Relaxed structures from a DFT study of C2H6 adsorbed on a free monolayer of MoS2

They can include metastable forms and reference structures, such as a clean host or a free molecule. Learned potentials proposed many of the starting structures, and made any amorphous part.

A slab (C2H6Mo16S32), relaxed in r2SCAN+rVV10 with the first atom held:
56
Lattice="12.6927 0 0 -6.3464 10.9922 0 0 0 24" pbc="T T F"
S 1.587 0.916 5
S 4.761 0.915 5
S 7.934 0.916 5.001
S 11.107 0.915 5.002
S 0 3.664 5.002
S 3.174 3.665 5.001
S 6.348 3.664 5.002
S 9.521 3.665 5.002
S -1.586 6.412 5.003
S 1.587 6.412 5.002
S 4.761 6.412 5.001
S 7.934 6.412 5.002
S -3.173 9.16 5.002
S 0 9.159 5.002
S 3.174 9.16 5.002
S 6.347 9.161 5.002
Mo 0.001 1.831 6.557
Mo 3.175 1.832 6.554
Mo 6.347 1.832 6.556
Mo 9.52 1.832 6.556
Mo -1.586 4.58 6.558
Mo 1.587 4.58 6.557
Mo 4.761 4.58 6.557
Mo 7.934 4.58 6.557
Mo -3.173 7.328 6.558
Mo 0.001 7.328 6.558
Mo 3.174 7.327 6.556
Mo 6.347 7.328 6.556
Mo -4.759 10.077 6.556
Mo -1.586 10.076 6.557
Mo 1.587 10.076 6.556
Mo 4.76 10.076 6.558
S 1.591 0.917 8.11
S 4.76 0.916 8.111
S 7.934 0.916 8.112
S 11.105 0.917 8.112
S 0.001 3.663 8.114
S 3.174 3.663 8.111
S 6.347 3.664 8.112
S 9.52 3.663 8.113
S -1.586 6.412 8.113
S 1.588 6.412 8.112
S 4.76 6.412 8.112
S 7.933 6.412 8.113
S -3.173 9.161 8.113
S 0.001 9.161 8.112
S 3.172 9.159 8.111
S 6.348 9.159 8.112
H 4.705 9.982 10.551
H -0.024 0.931 10.79
H -5.541 10.388 11.024
C 0.035 0.051 11.436
C 5.039 10.334 11.53
H 10.61 0.005 11.918
H 5.092 9.465 12.187
H 0.378 0.387 12.416

A slab (C2H6Mo16S32), relaxed in r2SCAN+rVV10 with the first atom held:
56
Lattice="12.6927 0 0 -6.3464 10.9922 0 0 0 24" pbc="T T F"
S 1.587 0.916 5
S 4.76 0.915 4.999
S 7.934 0.917 4.997
S 11.107 0.916 4.999
S 0.001 3.664 5
S 3.173 3.663 4.998
S 6.347 3.663 4.997
S 9.521 3.663 4.998
S -1.585 6.412 4.999
S 1.588 6.412 4.999
S 4.761 6.412 4.998
S 7.934 6.412 4.998
S -3.173 9.16 4.999
S -0.001 9.159 4.998
S 3.174 9.16 4.997
S 6.347 9.159 5
Mo 0.001 1.832 6.555
Mo 3.174 1.832 6.555
Mo 6.347 1.832 6.553
Mo 9.52 1.831 6.554
Mo -1.586 4.58 6.554
Mo 1.588 4.58 6.555
Mo 4.761 4.579 6.551
Mo 7.934 4.579 6.553
Mo -3.172 7.328 6.554
Mo 0.001 7.328 6.554
Mo 3.174 7.328 6.554
Mo 6.347 7.327 6.555
Mo -4.759 10.076 6.555
Mo -1.586 10.076 6.554
Mo 1.586 10.076 6.551
Mo 4.76 10.076 6.554
S 1.587 0.915 8.11
S 4.761 0.916 8.109
S 7.933 0.915 8.108
S 11.106 0.915 8.11
S 0.001 3.664 8.11
S 3.175 3.664 8.109
S 6.347 3.664 8.108
S 9.52 3.663 8.109
S -1.586 6.412 8.11
S 1.588 6.413 8.111
S 4.76 6.408 8.107
S 7.936 6.41 8.108
S -3.173 9.159 8.11
S 0.001 9.161 8.109
S 3.171 9.162 8.107
S 6.346 9.16 8.111
H 6.446 7.293 10.544
H 3.935 7.68 10.71
H 4.833 9.117 11.187
C 5.915 7.259 11.498
C 4.633 8.076 11.451
H 5.712 6.209 11.72
H 6.598 7.632 12.263
H 4.121 8.073 12.415

A slab (C2H6Mo16S32), relaxed in r2SCAN+rVV10 with the first atom held:
56
Lattice="12.6927 0 0 -6.3464 10.9922 0 0 0 24" pbc="T T F"
S 1.587 0.916 5
S 4.759 0.917 5
S 7.932 0.916 5.001
S 11.105 0.915 5
S 0 3.664 5
S 3.173 3.664 5.001
S 6.346 3.664 5.001
S 9.519 3.664 5
S -1.587 6.413 4.999
S 1.585 6.412 5.002
S 4.758 6.412 5.001
S 7.931 6.412 5
S -3.174 9.161 4.999
S -0.001 9.16 5
S 3.172 9.16 5.001
S 6.345 9.16 5.001
Mo 0 1.831 6.554
Mo 3.173 1.832 6.556
Mo 6.346 1.832 6.556
Mo 9.519 1.832 6.556
Mo -1.587 4.58 6.555
Mo 1.586 4.58 6.556
Mo 4.759 4.58 6.557
Mo 7.933 4.58 6.556
Mo -3.175 7.329 6.553
Mo -0.001 7.329 6.557
Mo 3.172 7.328 6.557
Mo 6.346 7.328 6.556
Mo -4.76 10.076 6.555
Mo -1.588 10.077 6.555
Mo 1.586 10.077 6.556
Mo 4.759 10.076 6.556
S 1.586 0.916 8.111
S 4.759 0.916 8.111
S 7.933 0.916 8.111
S 11.106 0.916 8.111
S 0 3.662 8.11
S 3.172 3.664 8.112
S 6.346 3.664 8.112
S 9.52 3.665 8.112
S -1.591 6.413 8.108
S 1.586 6.411 8.113
S 4.759 6.412 8.112
S 7.933 6.413 8.111
S -3.174 9.16 8.111
S -0.001 9.162 8.111
S 3.172 9.161 8.112
S 6.346 9.161 8.111
H 0.043 7.385 10.567
H -0.95 5.04 10.715
H 0.636 5.117 11.476
C -0.389 5.49 11.538
C -0.432 7.01 11.476
H -1.459 7.381 11.484
H 0.089 7.458 12.324
H -0.821 5.116 12.468
